Relaxed structures: Zr2GaP

In Zr2GaP, every Zr atom was replaced by Sc, Ti or Hf. Each began in the structure of Zr2GaP, and the atoms and the lattice relaxed within its symmetry.

Zr2GaP (Cmcm), relaxed in r2SCAN (our DFT code):
{"group": "Cmcm", "cell": {"a": 3.858, "b": 20.654, "c": 3.808}, "sites": [["Ga", "4c", 0, 0.4569, 0.25], ["P", "4c", 0, 0.1892, 0.25], ["Zr", "4c", 0, 0.0674, 0.25], ["Zr", "4c", 0, 0.313, 0.25]]}

Zr2GaP (Cmcm), relaxed in PBEsol (our DFT code):
{"group": "Cmcm", "cell": {"a": 3.816, "b": 20.496, "c": 3.768}, "sites": [["Ga", "4c", 0, 0.457, 0.25], ["P", "4c", 0, 0.1895, 0.25], ["Zr", "4c", 0, 0.0678, 0.25], ["Zr", "4c", 0, 0.3133, 0.25]]}

Zr2GaP (Cmcm), relaxed in BEEF-vdW (VASP):
{"group": "Cmcm", "cell": {"a": 3.861, "b": 20.722, "c": 3.819}, "sites": [["Ga", "4c", 0, 0.4563, 0.25], ["P", "4c", 0, 0.1895, 0.25], ["Zr", "4c", 0, 0.068, 0.25], ["Zr", "4c", 0, 0.313, 0.25]]}

Zr2GaP (Cmcm), relaxed in HSE06 (our DFT code):
{"group": "Cmcm", "cell": {"a": 3.836, "b": 20.575, "c": 3.808}, "sites": [["Ga", "4c", 0, 0.4567, 0.25], ["P", "4c", 0, 0.1894, 0.25], ["Zr", "4c", 0, 0.0677, 0.25], ["Zr", "4c", 0, 0.313, 0.25]]}

Sc2GaP (Cmcm), relaxed in PBEsol (our DFT code):
{"group": "Cmcm", "cell": {"a": 3.7, "b": 21.051, "c": 3.857}, "sites": [["Ga", "4c", 0, 0.461, 0.75], ["P", "4c", 0, 0.1896, 0.75], ["Sc", "4c", 0, 0.0708, 0.75], ["Sc", "4c", 0, 0.3122, 0.75]]}

Sc2GaP (Cmcm), relaxed in BEEF-vdW (VASP):
{"group": "Cmcm", "cell": {"a": 3.776, "b": 21.248, "c": 3.902}, "sites": [["Ga", "4c", 0, 0.46, 0.75], ["P", "4c", 0, 0.1892, 0.75], ["Sc", "4c", 0, 0.0701, 0.75], ["Sc", "4c", 0, 0.3118, 0.75]]}

Ti2GaP (Cmcm), relaxed in PBEsol (our DFT code):
{"group": "Cmcm", "cell": {"a": 3.588, "b": 19.25, "c": 3.601}, "sites": [["Ga", "4c", 0, 0.4539, 0.75], ["P", "4c", 0, 0.1887, 0.75], ["Ti", "4c", 0, 0.0669, 0.75], ["Ti", "4c", 0, 0.3128, 0.75]]}

Ti2GaP (Cmcm), relaxed in BEEF-vdW (VASP):
{"group": "Cmcm", "cell": {"a": 3.632, "b": 19.495, "c": 3.65}, "sites": [["Ga", "4c", 0, 0.4533, 0.75], ["P", "4c", 0, 0.1884, 0.75], ["Ti", "4c", 0, 0.067, 0.75], ["Ti", "4c", 0, 0.3121, 0.75]]}

Hf2GaP (Cmcm), relaxed in PBEsol (our DFT code):
{"group": "Cmcm", "cell": {"a": 3.79, "b": 20.184, "c": 3.726}, "sites": [["Ga", "4c", 0, 0.4563, 0.25], ["Hf", "4c", 0, 0.0674, 0.25], ["Hf", "4c", 0, 0.3145, 0.25], ["P", "4c", 0, 0.1899, 0.25]]}

Hf2GaP (Cmcm), relaxed in BEEF-vdW (VASP):
{"group": "Cmcm", "cell": {"a": 3.831, "b": 20.397, "c": 3.769}, "sites": [["Ga", "4c", 0, 0.4558, 0.25], ["Hf", "4c", 0, 0.0677, 0.25], ["Hf", "4c", 0, 0.3145, 0.25], ["P", "4c", 0, 0.1901, 0.25]]}

Hf2GaP (Cmcm), relaxed in HSE06 (our DFT code):
{"group": "Cmcm", "cell": {"a": 3.826, "b": 20.314, "c": 3.763}, "sites": [["Ga", "4c", 0, 0.4562, 0.25], ["Hf", "4c", 0, 0.0673, 0.25], ["Hf", "4c", 0, 0.3144, 0.25], ["P", "4c", 0, 0.1898, 0.25]]}

Ti2GaP (Cmcm), held on the lattice of Zr2GaP, relaxed in r2SCAN (our DFT code):
{"group": "Cmcm", "cell": {"a": 3.858, "b": 20.655, "c": 3.807}, "sites": [["Ga", "4c", 0, 0.455, 0.25], ["P", "4c", 0, 0.187, 0.25], ["Ti", "4c", 0, 0.0665, 0.25], ["Ti", "4c", 0, 0.3076, 0.25]]}

Ti2GaP (Cmcm), held on the lattice of Zr2GaP, relaxed in PBEsol (our DFT code):
{"group": "Cmcm", "cell": {"a": 3.816, "b": 20.496, "c": 3.768}, "sites": [["Ga", "4c", 0, 0.4549, 0.25], ["P", "4c", 0, 0.1873, 0.25], ["Ti", "4c", 0, 0.0671, 0.25], ["Ti", "4c", 0, 0.3082, 0.25]]}

Ti2GaP (Cmcm), held on the lattice of Zr2GaP, relaxed in BEEF-vdW (VASP):
{"group": "Cmcm", "cell": {"a": 3.862, "b": 20.723, "c": 3.819}, "sites": [["Ga", "4c", 0, 0.4541, 0.25], ["P", "4c", 0, 0.1871, 0.25], ["Ti", "4c", 0, 0.0673, 0.25], ["Ti", "4c", 0, 0.3074, 0.25]]}
